Relaxed point defects in Fe2NiCoPt2 (Fdd2)

Each is one defect in a periodic cell, named by the atoms that it adds and removes. Nearby atoms may have rearranged, and its site needn't be the most stable one. Unless it was free, the lattice is the bulk crystal's, which may come from another functional.

One Fe vacancy (Co12Fe23Ni12Pt24, net moment 111.9 μB), relaxed in r2SCAN:
71
Lattice="-2.7605 9.9741 0 -5.5211 -3.3247 8.4457 5.5211 -3.3247 8.4457" pbc="T T T"
Fe 0.002 0.009 0.011
Pt -1.38 1.691 1.462
Pt -1.381 4.971 1.451
Co -2.796 6.597 2.917
Ni 0.002 0.007 2.972
Ni -2.765 3.337 3.033
Co 0.001 3.343 2.96
Fe -1.387 8.307 4.125
Fe -1.374 1.657 4.175
Fe 1.387 1.659 4.207
Fe -4.138 4.979 4.212
Fe -1.383 4.991 4.249
Fe -4.156 8.31 4.159
Pt -2.739 -0.02 5.675
Pt 0.001 -0.029 5.654
Pt 2.745 -0.034 5.663
Pt -2.731 3.283 5.717
Pt 0.011 3.312 5.706
Pt -5.517 6.676 5.688
Pt -2.771 6.684 5.685
Pt -0.025 6.71 5.697
Co -4.138 -1.655 7.168
Co 1.312 -1.636 7.21
Ni 4.131 -1.643 7.245
Ni -4.129 1.621 7.22
Co -1.303 1.609 7.193
Ni 1.352 1.602 7.225
Co -4.124 4.994 7.163
Ni -1.38 5.003 7.214
Co 1.37 5.014 7.161
Ni -1.346 -1.625 7.255
Fe -2.737 -3.31 8.412
Fe 2.744 -3.301 8.41
Fe -5.519 -0.002 8.399
Fe -2.727 -0.008 8.434
Fe 2.727 0.003 8.432
Fe -5.521 3.308 8.425
Fe -2.738 3.295 8.386
Fe 0.001 3.298 8.438
Fe 2.736 3.301 8.39
Fe 0.004 -3.306 8.471
Pt -4.137 -1.636 9.912
Pt -1.361 -1.598 9.888
Pt 1.362 -1.589 9.892
Pt -1.359 1.597 9.874
Pt 1.361 1.601 9.869
Pt -4.139 1.651 9.892
Pt -4.132 4.949 9.908
Pt -6.9 4.966 9.892
Pt -1.377 4.97 9.901
Pt 1.372 4.985 9.907
Co -2.724 -3.301 11.346
Ni 0.006 -3.304 11.413
Co 2.721 -3.286 11.361
Co 0 0.011 11.4
Co -2.714 3.265 11.375
Ni -0.003 3.275 11.434
Ni -2.753 0.02 11.472
Ni -5.527 3.295 11.454
Fe -1.382 -1.667 12.633
Fe -4.142 1.671 12.649
Fe -4.129 4.972 12.613
Fe -1.373 4.982 12.592
Fe 1.381 -1.666 12.681
Fe -1.376 1.658 12.714
Pt -0.001 -3.353 14.1
Pt -2.769 3.349 14.137
Pt -2.763 -0.014 14.153
Pt 0.011 -0.012 14.159
Co -1.384 -1.698 15.595
Ni -1.381 1.676 15.672
